Relaxed structures: Ca3FeNb2O9

Hydrostatic pressure was applied to Ca3FeNb2O9. The atoms and the lattice relaxed at each pressure.

Ca3FeNb2O9 (P-3m1), spin-polarized, unstable to distortion according to a learned potential, relaxed in PBEsol:
{"group": "P-3m1", "cell": {"a": 5.566, "c": 6.847}, "sites": [["Ca", "1a", 0, 0, 0], ["Ca", "2d", "1/3", "2/3", 0.3466], ["Fe", "1b", 0, 0, 0.5], ["Nb", "2d", "1/3", "2/3", 0.823], ["O", "3e", 0, 0.5, 0], ["O", "6i", 0.1674, 0.3348, 0.6679]]}

Ca3FeNb2O9 (P-3m1), at 3 GPa, spin-polarized, relaxed in PBEsol:
{"group": "P-3m1", "cell": {"a": 5.534, "c": 6.808}, "sites": [["Ca", "1a", 0, 0, 0], ["Ca", "2d", "1/3", "2/3", 0.3442], ["Fe", "1b", 0, 0, 0.5], ["Nb", "2d", "1/3", "2/3", 0.8224], ["O", "3e", 0, 0.5, 0], ["O", "6i", 0.1668, 0.3336, 0.6679]]}

Ca3FeNb2O9 (P-3m1), at 3 GPa, spin-polarized, relaxed in r2SCAN:
{"group": "P-3m1", "cell": {"a": 5.555, "c": 6.829}, "sites": [["Ca", "1a", 0, 0, 0], ["Ca", "2d", "1/3", "2/3", 0.3448], ["Fe", "1b", 0, 0, 0.5], ["Nb", "2d", "1/3", "2/3", 0.8232], ["O", "3e", 0, 0.5, 0], ["O", "6i", 0.1672, 0.3344, 0.6677]]}

Ca3FeNb2O9 (P-3m1), at 6 GPa, spin-polarized, relaxed in PBEsol:
{"group": "P-3m1", "cell": {"a": 5.505, "c": 6.772}, "sites": [["Ca", "1a", 0, 0, 0], ["Ca", "2d", "1/3", "2/3", 0.3422], ["Fe", "1b", 0, 0, 0.5], ["Nb", "2d", "1/3", "2/3", 0.8219], ["O", "3e", 0, 0.5, 0], ["O", "6i", 0.1662, 0.3325, 0.6678]]}

Ca3FeNb2O9 (P-3m1), at 6 GPa, spin-polarized, relaxed in r2SCAN:
{"group": "P-3m1", "cell": {"a": 5.527, "c": 6.794}, "sites": [["Ca", "1a", 0, 0, 0], ["Ca", "2d", "1/3", "2/3", 0.3439], ["Fe", "1b", 0, 0, 0.5], ["Nb", "2d", "1/3", "2/3", 0.823], ["O", "3e", 0, 0.5, 0], ["O", "6i", 0.1668, 0.3335, 0.6675]]}

Ca3FeNb2O9 (P-3m1), at 12 GPa, spin-polarized, relaxed in PBEsol (doubtful: the cells may be in different spin or electronic states, so their differences needn't come from the stated change):
{"group": "P-3m1", "cell": {"a": 5.363, "c": 6.593}, "sites": [["Ca", "1a", 0, 0, 0], ["Ca", "2d", "1/3", "2/3", 0.3358], ["Fe", "1b", 0, 0, 0.5], ["Nb", "2d", "1/3", "2/3", 0.8136], ["O", "3e", 0, 0.5, 0], ["O", "6i", 0.1609, 0.3219, 0.6602]]}

Ca3FeNb2O9 (P-3m1), at 12 GPa, spin-polarized, relaxed in r2SCAN (doubtful):
{"group": "P-3m1", "cell": {"a": 5.475, "c": 6.731}, "sites": [["Ca", "1a", 0, 0, 0], ["Ca", "2d", "1/3", "2/3", 0.3421], ["Fe", "1b", 0, 0, 0.5], ["Nb", "2d", "1/3", "2/3", 0.8223], ["O", "3e", 0, 0.5, 0], ["O", "6i", 0.166, 0.332, 0.6672]]}
